Relaxed surfaces of CaGa2Te4 (I422)

Miller indices refer to the conventional cell with roughly a = 8.0 Å, c = 6.7 Å. A slab's termination, or an adsorbate's site, needn't be the most stable one. Unless it was free, the lattice is the bulk crystal's, which may come from another functional.

A (100) slab (4 Ca, 8 Ga and 16 Te atoms), relaxed in r2SCAN+rVV10:
28
Lattice="6.657 0 0 0 8.0609 0 0 0 29.9977" pbc="T T F"
Te 4.904 1.544 7.405
Te 1.753 6.517 7.405
Ga 0 0 8.655
Ga 3.328 0 8.817
Ca 3.328 4.03 9.209
Te 1.611 1.431 10.234
Te 5.046 6.63 10.234
Te 4.989 2.562 11.571
Te 1.668 5.499 11.571
Ca 0 0 12.922
Ga 0 4.03 12.989
Ga 3.328 4.03 13.006
Te 1.659 2.569 14.415
Te 4.998 5.492 14.415
Te 4.988 1.461 15.582
Te 1.669 6.6 15.582
Ga 0 0 16.992
Ga 3.328 0 17.009
Ca 3.328 4.03 17.076
Te 1.661 1.469 18.427
Te 4.996 6.592 18.427
Te 4.939 2.599 19.763
Te 1.717 5.462 19.763
Ca 0 0 20.789
Ga 0 4.03 21.181
Ga 3.328 4.03 21.343
Te 1.575 2.486 22.592
Te 5.082 5.575 22.592

A (310) slab (4 Ca, 8 Ga and 16 Te atoms), relaxed in r2SCAN+rVV10 with the first 11 atoms held:
28
Lattice="6.657 0 0 -3.3285 12.7454 0 0 0 26.3182" pbc="T T F"
Te -1.664 10.558 11.161
Ga 0 3.824 11.885
Ga 3.328 3.824 11.885
Te 1.664 9.835 12.608
Te 1.664 5.649 12.797
Ca 3.328 0 13.159
Te -1.664 7.096 13.521
Te 4.993 2.911 13.71
Ga 0 8.922 14.434
Ga 3.328 8.922 14.434
Te 1.664 2.187 15.157
Te -1.834 12.279 7.421
Te 1.699 9.391 8.378
Ca -0.043 2.122 8.621
Ga -0.093 11.19 9.145
Ga 3.265 11.279 9.315
Te 5.01 4.678 9.902
Te 4.826 0.315 10.178
Te 1.692 1.949 11.028
Ca 3.277 7.782 10.963
Te -1.65 10.729 15.3
Ca 0.09 4.941 15.575
Te 1.578 12.382 16.093
Te 1.619 7.868 16.184
Ga 0.005 1.335 17.1
Ga 3.361 1.514 17.139
Te 5.125 3.388 17.804
Te 1.701 0.701 18.917
